Relaxed crystal structures

HfTi2N (C2/m), relaxed in r2SCAN:
{"group": "C2/m", "cell": {"a": 5.176, "b": 9.572, "c": 4.867, "beta": 90.23}, "sites": [["Hf", "4i", 0.1873, 0, 0.2486], ["Ti", "8j", 0.3226, 0.1831, 0.7509], ["N", "4g", 0, 0.1651, 0]]}
